Relaxed structures from a DFT study of SiCl2 adsorbed on amorphous Al2O3 with 7.2 OH per nm²

They can include metastable forms and reference structures, such as a clean host or a free molecule. Learned potentials proposed many of the starting structures, and made any amorphous part.

A slab (Al36Cl2H14O61Si), relaxed in r2SCAN+rVV10 with the first 52 atoms held:
114
Lattice="10.3634 0 0 -0.0736 10.699 0 0 0 33" pbc="T T F"
H 0.559 4.656 5
H 9.607 0.713 5.199
H 5.632 10.403 5.731
O 0.467 5.129 5.829
O 9.748 10.666 5.761
H 9.216 6.821 6.071
O 5.081 10.394 6.52
H 5.85 3.325 6.611
H 1.074 0.032 6.696
O 8.667 6.339 6.703
O 9.895 2.857 6.856
O 7.309 9.059 6.923
O 7.394 1.112 7.008
O 5.21 2.731 7.013
O 2.407 3.369 7.13
Al 9.449 4.684 7.081
Al 1.776 5.05 7.104
O 2.843 6.349 7.106
Al 8.641 10.293 7.097
O 1.708 0.529 7.281
Al 1.059 2.227 7.485
Al 5.694 1.061 7.626
O 7.882 4.029 7.639
O 9.609 8.793 7.656
Al 5.698 9.097 7.78
Al 8.473 2.212 7.85
Al 8.071 7.673 7.858
O 3.776 9.044 8.201
Al 3.864 3.176 8.336
O 0.419 4.942 8.326
O 9.387 0.712 8.424
Al 3.141 7.388 8.432
O 4.031 1.361 8.509
O 6.329 7.542 8.528
Al 2.936 10.63 8.5
O 5.972 10.427 8.972
Al 6.879 4.149 9.114
O 0.801 2.328 9.245
O 5.134 4.168 9.174
Al 10.305 8.272 9.16
O 1.593 7.613 9.329
O 9.011 7.104 9.36
O 7.605 2.534 9.503
O 2.728 4.054 9.619
Al 0.226 0.58 9.739
O 4.096 6.629 9.674
Al 0.954 4.024 9.782
O 1.936 10.629 9.955
O 7.274 5.504 10.122
Al 5.875 6.843 10.183
O 9.971 9.604 10.252
Al 4.009 4.947 10.604
Al 5.882 10.119 10.637
Al 8.893 5.934 10.706
O 10.071 4.562 10.963
Al 8.011 1.806 11.092
Al 1.988 7.285 11.078
O 9.732 1.311 11.208
O 6.362 8.445 11.183
O 4.382 10.552 11.48
O 6.884 0.54 11.579
O 2.466 5.654 11.555
O 5.236 5.967 11.616
O 0.28 7.441 11.682
Al 2.55 10.403 11.698
O 4.48 3.601 11.814
Al 10.099 9.149 11.904
O 2.751 8.529 12.061
O 7.61 3.079 12.224
O 2.276 1.473 12.26
O 8.626 5.937 12.516
O 0.893 10.243 12.531
Al 0.39 1.228 12.726
Al 3.492 2.544 12.805
Al 5.999 3.34 12.808
Al 9.713 4.383 12.836
Al 7.061 8.508 12.856
Al 5.329 0.227 13.034
O 8.809 8.629 12.951
Al 2.254 5.418 13.284
Al 5.134 6.149 13.319
O 0.14 2.883 13.376
O 5.05 1.908 13.494
Al 9.955 7.074 13.476
O 0.56 5.539 13.572
O 2.603 3.75 13.802
O 6.49 7.15 13.79
O 6.574 9.966 13.778
O 9.392 0.81 13.94
O 6.035 4.725 13.928
O 3.495 6.557 13.865
Al 2.857 8.358 13.941
O 3.8 10.051 13.852
H 1.705 3.355 13.979
Al 7.639 5.662 14.103
O 0.99 8.072 14.19
O 8.634 4.193 14.377
Al 9.091 2.497 14.61
Al 7.994 10.61 14.67
H 3.684 10.281 14.793
O 8.849 6.782 14.944
H 0.84 8.425 15.077
O 7.55 1.587 15.223
H 8.565 7.627 15.362
Cl 2.212 1.249 15.7
O 3.104 8.585 15.67
H 6.868 1.877 15.83
O 8.387 9.387 15.828
O 9.976 2.523 16.225
H 3.039 7.856 16.286
H 10.3 3.379 16.538
H 9.018 9.674 16.504
Si 0.43 1.104 16.997
Cl 1.143 2.245 18.641

A slab (Al36Cl2H14O61Si), relaxed in r2SCAN+rVV10 with the first 52 atoms held:
114
Lattice="10.3634 0 0 -0.0736 10.699 0 0 0 33" pbc="T T F"
H 0.559 4.656 5
H 9.607 0.713 5.199
H 5.632 10.403 5.731
O 0.467 5.129 5.829
O 9.748 10.666 5.761
H 9.216 6.821 6.071
O 5.081 10.394 6.52
H 5.85 3.325 6.611
H 1.074 0.032 6.696
O 8.667 6.339 6.703
O 9.895 2.857 6.856
O 7.309 9.059 6.923
O 7.394 1.112 7.008
O 5.21 2.731 7.013
O 2.407 3.369 7.13
Al 9.449 4.684 7.081
Al 1.776 5.05 7.104
O 2.843 6.349 7.106
Al 8.641 10.293 7.097
O 1.708 0.529 7.281
Al 1.059 2.227 7.485
Al 5.694 1.061 7.626
O 7.882 4.029 7.639
O 9.609 8.793 7.656
Al 5.698 9.097 7.78
Al 8.473 2.212 7.85
Al 8.071 7.673 7.858
O 3.776 9.044 8.201
Al 3.864 3.176 8.336
O 0.419 4.942 8.326
O 9.387 0.712 8.424
Al 3.141 7.388 8.432
O 4.031 1.361 8.509
O 6.329 7.542 8.528
Al 2.936 10.63 8.5
O 5.972 10.427 8.972
Al 6.879 4.149 9.114
O 0.801 2.328 9.245
O 5.134 4.168 9.174
Al 10.305 8.272 9.16
O 1.593 7.613 9.329
O 9.011 7.104 9.36
O 7.605 2.534 9.503
O 2.728 4.054 9.619
Al 0.226 0.58 9.739
O 4.096 6.629 9.674
Al 0.954 4.024 9.782
O 1.936 10.629 9.955
O 7.274 5.504 10.122
Al 5.875 6.843 10.183
O 9.971 9.604 10.252
Al 4.009 4.947 10.604
Al 5.891 10.114 10.64
Al 8.89 5.933 10.705
O 10.066 4.558 10.958
Al 8.011 1.818 11.092
Al 1.99 7.265 11.078
O 9.741 1.322 11.219
O 6.382 8.446 11.195
O 4.389 10.525 11.503
O 6.888 0.546 11.576
O 2.489 5.656 11.578
O 5.233 5.975 11.62
O 0.282 7.434 11.672
Al 2.55 10.412 11.683
O 4.513 3.57 11.771
Al 10.099 9.13 11.893
O 2.744 8.539 12.045
O 7.612 3.119 12.173
O 2.315 1.427 12.33
O 8.626 5.939 12.514
O 0.878 10.23 12.541
Al 0.39 1.213 12.731
Al 3.494 2.591 12.842
Al 6.007 3.332 12.789
Al 9.703 4.385 12.826
Al 7.079 8.51 12.878
Al 5.357 0.232 13.03
O 8.832 8.624 12.967
O 0.326 2.934 13.315
Al 2.281 5.352 13.32
Al 5.142 6.141 13.32
O 5.066 1.899 13.492
O 0.571 5.548 13.546
Al 9.977 7.065 13.484
H 1.244 3.252 13.676
O 2.659 3.754 13.813
O 6.492 7.151 13.806
O 6.617 9.992 13.784
O 6.05 4.72 13.919
O 3.501 6.594 13.887
Al 2.858 8.346 13.881
O 3.858 9.933 13.932
O 9.396 0.949 13.96
Al 7.653 5.634 14.096
O 1.031 8.085 14.218
O 8.658 4.143 14.327
Al 8.021 10.675 14.68
Al 9.139 2.535 14.912
O 8.858 6.755 14.938
H 0.754 8.705 14.915
H 3.942 10.23 14.863
O 7.572 1.576 15.371
H 8.573 7.596 15.356
O 3.169 8.301 15.822
O 8.47 9.406 15.771
H 6.915 1.754 16.046
H 3.314 7.381 16.076
O 10.117 2.723 16.291
Cl 1.304 10.461 16.292
H 9.07 9.601 16.494
H 0.286 2.028 16.674
Cl 4.59 0.069 16.811
Si 2.923 9.308 17.293

A slab (Al36Cl2H14O61Si), relaxed in r2SCAN+rVV10 with the first 52 atoms held:
114
Lattice="10.3634 0 0 -0.0736 10.699 0 0 0 33" pbc="T T F"
H 0.559 4.656 5
H 9.607 0.713 5.199
H 5.632 10.403 5.731
O 0.467 5.129 5.829
O 9.748 10.666 5.761
H 9.216 6.821 6.071
O 5.081 10.394 6.52
H 5.85 3.325 6.611
H 1.074 0.032 6.696
O 8.667 6.339 6.703
O 9.895 2.857 6.856
O 7.309 9.059 6.923
O 7.394 1.112 7.008
O 5.21 2.731 7.013
O 2.407 3.369 7.13
Al 9.449 4.684 7.081
Al 1.776 5.05 7.104
O 2.843 6.349 7.106
Al 8.641 10.293 7.097
O 1.708 0.529 7.281
Al 1.059 2.227 7.485
Al 5.694 1.061 7.626
O 7.882 4.029 7.639
O 9.609 8.793 7.656
Al 5.698 9.097 7.78
Al 8.473 2.212 7.85
Al 8.071 7.673 7.858
O 3.776 9.044 8.201
Al 3.864 3.176 8.336
O 0.419 4.942 8.326
O 9.387 0.712 8.424
Al 3.141 7.388 8.432
O 4.031 1.361 8.509
O 6.329 7.542 8.528
Al 2.936 10.63 8.5
O 5.972 10.427 8.972
Al 6.879 4.149 9.114
O 0.801 2.328 9.245
O 5.134 4.168 9.174
Al 10.305 8.272 9.16
O 1.593 7.613 9.329
O 9.011 7.104 9.36
O 7.605 2.534 9.503
O 2.728 4.054 9.619
Al 0.226 0.58 9.739
O 4.096 6.629 9.674
Al 0.954 4.024 9.782
O 1.936 10.629 9.955
O 7.274 5.504 10.122
Al 5.875 6.843 10.183
O 9.971 9.604 10.252
Al 4.009 4.947 10.604
Al 5.888 10.116 10.641
Al 8.89 5.932 10.704
O 10.067 4.556 10.961
Al 8.01 1.816 11.093
Al 1.991 7.268 11.077
O 9.742 1.327 11.216
O 6.378 8.445 11.193
O 4.387 10.527 11.502
O 6.888 0.544 11.576
O 2.487 5.656 11.576
O 5.234 5.974 11.617
O 0.284 7.433 11.674
Al 2.548 10.414 11.686
O 4.505 3.574 11.777
Al 10.098 9.129 11.893
O 2.743 8.54 12.046
O 7.608 3.12 12.173
O 2.307 1.432 12.327
O 8.628 5.938 12.513
O 0.875 10.232 12.543
Al 0.381 1.213 12.733
Al 3.49 2.59 12.844
Al 6.003 3.33 12.79
Al 9.702 4.383 12.826
Al 7.077 8.51 12.874
Al 5.35 0.23 13.035
O 8.829 8.62 12.963
O 0.321 2.93 13.337
Al 2.281 5.354 13.315
Al 5.142 6.14 13.317
O 5.061 1.899 13.491
Al 9.977 7.067 13.485
O 0.57 5.544 13.554
H 1.252 3.251 13.67
O 2.649 3.753 13.819
O 6.492 7.149 13.803
O 6.61 9.985 13.784
O 9.365 0.952 13.934
O 6.048 4.72 13.919
O 3.502 6.591 13.883
Al 2.855 8.348 13.885
O 3.848 9.943 13.927
Al 7.651 5.637 14.093
O 1.029 8.083 14.219
O 8.655 4.145 14.325
Al 8.016 10.667 14.679
Al 9.107 2.525 14.903
O 8.858 6.753 14.94
H 0.761 8.706 14.919
H 3.927 10.241 14.859
O 7.556 1.565 15.37
H 8.579 7.597 15.358
O 3.184 8.296 15.807
O 8.49 9.404 15.766
H 6.94 1.722 16.089
H 3.421 7.397 16.063
Cl 1.345 10.463 16.261
O 10.001 2.526 16.352
H 9.097 9.626 16.477
H 0.315 3.161 16.571
Cl 4.619 0.068 16.799
Si 2.919 9.319 17.271

A slab (Al36Cl2H14O61Si), relaxed in r2SCAN+rVV10 with the first 52 atoms held:
114
Lattice="10.3634 0 0 -0.0736 10.699 0 0 0 33" pbc="T T F"
H 0.559 4.656 5
H 9.607 0.713 5.199
H 5.632 10.403 5.731
O 0.467 5.129 5.829
O 9.748 10.666 5.761
H 9.216 6.821 6.071
O 5.081 10.394 6.52
H 5.85 3.325 6.611
H 1.074 0.032 6.696
O 8.667 6.339 6.703
O 9.895 2.857 6.856
O 7.309 9.059 6.923
O 7.394 1.112 7.008
O 5.21 2.731 7.013
O 2.407 3.369 7.13
Al 9.449 4.684 7.081
Al 1.776 5.05 7.104
O 2.843 6.349 7.106
Al 8.641 10.293 7.097
O 1.708 0.529 7.281
Al 1.059 2.227 7.485
Al 5.694 1.061 7.626
O 7.882 4.029 7.639
O 9.609 8.793 7.656
Al 5.698 9.097 7.78
Al 8.473 2.212 7.85
Al 8.071 7.673 7.858
O 3.776 9.044 8.201
Al 3.864 3.176 8.336
O 0.419 4.942 8.326
O 9.387 0.712 8.424
Al 3.141 7.388 8.432
O 4.031 1.361 8.509
O 6.329 7.542 8.528
Al 2.936 10.63 8.5
O 5.972 10.427 8.972
Al 6.879 4.149 9.114
O 0.801 2.328 9.245
O 5.134 4.168 9.174
Al 10.305 8.272 9.16
O 1.593 7.613 9.329
O 9.011 7.104 9.36
O 7.605 2.534 9.503
O 2.728 4.054 9.619
Al 0.226 0.58 9.739
O 4.096 6.629 9.674
Al 0.954 4.024 9.782
O 1.936 10.629 9.955
O 7.274 5.504 10.122
Al 5.875 6.843 10.183
O 9.971 9.604 10.252
Al 4.009 4.947 10.604
Al 5.882 10.099 10.64
Al 8.883 5.944 10.72
O 10.067 4.557 10.954
Al 8.003 1.792 11.079
Al 1.995 7.282 11.079
O 9.732 1.311 11.214
O 6.37 8.436 11.212
O 4.386 10.551 11.491
O 6.885 0.522 11.58
O 2.477 5.654 11.563
O 5.234 5.973 11.62
O 0.291 7.449 11.673
Al 2.554 10.395 11.685
O 4.488 3.589 11.787
Al 10.102 9.144 11.905
O 2.759 8.535 12.061
O 7.598 3.066 12.183
O 2.297 1.449 12.304
O 8.641 5.972 12.515
O 0.898 10.242 12.525
Al 0.396 1.226 12.715
Al 3.519 2.545 12.793
Al 6.01 3.357 12.783
Al 9.703 4.398 12.807
Al 7.081 8.484 12.899
Al 5.374 0.229 13.029
O 8.827 8.659 12.982
Al 2.274 5.41 13.297
Al 5.164 6.152 13.326
O 0.2 2.89 13.389
O 5.072 1.911 13.49
Al 9.952 7.048 13.452
O 0.576 5.52 13.559
H 1.626 3.349 13.802
O 2.584 3.716 13.793
O 6.627 9.986 13.8
O 6.014 4.71 13.913
O 3.513 6.559 13.877
O 6.5 7.147 13.865
Al 2.862 8.345 13.934
O 3.895 10.007 13.894
O 9.457 0.832 13.989
O 1.009 8.048 14.169
O 8.633 4.158 14.259
Al 7.612 5.616 14.344
Al 9.131 2.517 14.636
Al 8.052 10.611 14.691
O 8.921 6.778 14.946
H 3.921 10.054 14.868
H 0.869 8.298 15.092
O 7.648 1.583 15.323
H 8.656 7.596 15.415
O 3.054 8.62 15.682
H 6.896 1.935 15.805
O 8.463 9.395 15.849
H 0.228 3.605 16.14
O 9.881 2.958 16.283
H 3.12 7.892 16.299
Cl 7.241 4.871 16.746
H 8.657 9.591 16.765
Si 8.943 3.565 17.738
Cl -0.015 5.148 18.04

A slab (Al36Cl2H14O61Si), relaxed in r2SCAN+rVV10 with the first 52 atoms held:
114
Lattice="10.3634 0 0 -0.0736 10.699 0 0 0 33" pbc="T T F"
H 0.559 4.656 5
H 9.607 0.713 5.199
H 5.632 10.403 5.731
O 0.467 5.129 5.829
O 9.748 10.666 5.761
H 9.216 6.821 6.071
O 5.081 10.394 6.52
H 5.85 3.325 6.611
H 1.074 0.032 6.696
O 8.667 6.339 6.703
O 9.895 2.857 6.856
O 7.309 9.059 6.923
O 7.394 1.112 7.008
O 5.21 2.731 7.013
O 2.407 3.369 7.13
Al 9.449 4.684 7.081
Al 1.776 5.05 7.104
O 2.843 6.349 7.106
Al 8.641 10.293 7.097
O 1.708 0.529 7.281
Al 1.059 2.227 7.485
Al 5.694 1.061 7.626
O 7.882 4.029 7.639
O 9.609 8.793 7.656
Al 5.698 9.097 7.78
Al 8.473 2.212 7.85
Al 8.071 7.673 7.858
O 3.776 9.044 8.201
Al 3.864 3.176 8.336
O 0.419 4.942 8.326
O 9.387 0.712 8.424
Al 3.141 7.388 8.432
O 4.031 1.361 8.509
O 6.329 7.542 8.528
Al 2.936 10.63 8.5
O 5.972 10.427 8.972
Al 6.879 4.149 9.114
O 0.801 2.328 9.245
O 5.134 4.168 9.174
Al 10.305 8.272 9.16
O 1.593 7.613 9.329
O 9.011 7.104 9.36
O 7.605 2.534 9.503
O 2.728 4.054 9.619
Al 0.226 0.58 9.739
O 4.096 6.629 9.674
Al 0.954 4.024 9.782
O 1.936 10.629 9.955
O 7.274 5.504 10.122
Al 5.875 6.843 10.183
O 9.971 9.604 10.252
Al 4.009 4.947 10.604
Al 5.878 10.115 10.633
Al 8.899 5.933 10.709
O 10.069 4.553 10.96
Al 8.014 1.815 11.098
Al 1.982 7.275 11.078
O 9.738 1.319 11.2
O 6.365 8.452 11.195
O 4.381 10.552 11.477
O 6.864 0.554 11.583
O 2.489 5.663 11.585
O 5.229 5.982 11.63
O 0.261 7.411 11.647
Al 2.551 10.409 11.672
O 4.488 3.599 11.806
Al 10.105 9.127 11.902
O 2.726 8.541 12.057
O 7.605 3.116 12.188
O 2.301 1.451 12.268
O 8.614 5.904 12.523
O 0.895 10.233 12.529
Al 0.395 1.217 12.723
Al 3.505 2.543 12.805
Al 6.004 3.355 12.8
Al 9.702 4.342 12.832
Al 7.067 8.513 12.875
O 8.815 8.595 12.942
Al 5.391 0.244 13.003
Al 2.258 5.424 13.318
Al 5.126 6.178 13.334
O 0.216 2.882 13.365
O 5.069 1.911 13.492
Al 9.926 7.032 13.452
O 0.554 5.522 13.552
H 1.652 3.359 13.85
O 2.597 3.737 13.795
O 6.493 7.157 13.812
O 6.629 9.993 13.795
O 9.344 0.841 13.858
O 6.022 4.734 13.932
O 3.48 6.617 13.916
Al 2.801 8.403 13.928
O 3.953 9.962 13.866
Al 7.641 5.621 14.115
O 0.941 8.048 14.148
O 8.647 4.135 14.383
Al 9.235 2.483 14.734
Al 8.036 10.632 14.692
H 3.959 10.089 14.83
O 8.845 6.739 14.944
H 0.7 8.546 14.94
O 1.675 0.97 15.391
O 7.687 1.563 15.413
H 8.575 7.585 15.362
H 2.042 0.128 15.718
O 2.812 8.899 15.665
O 8.503 9.373 15.789
H 7.089 1.818 16.116
Si 0.646 1.854 16.349
H 2.602 8.285 16.369
H 8.955 9.631 16.599
Cl 1.816 3.267 17.34
Cl 0.082 0.506 17.882
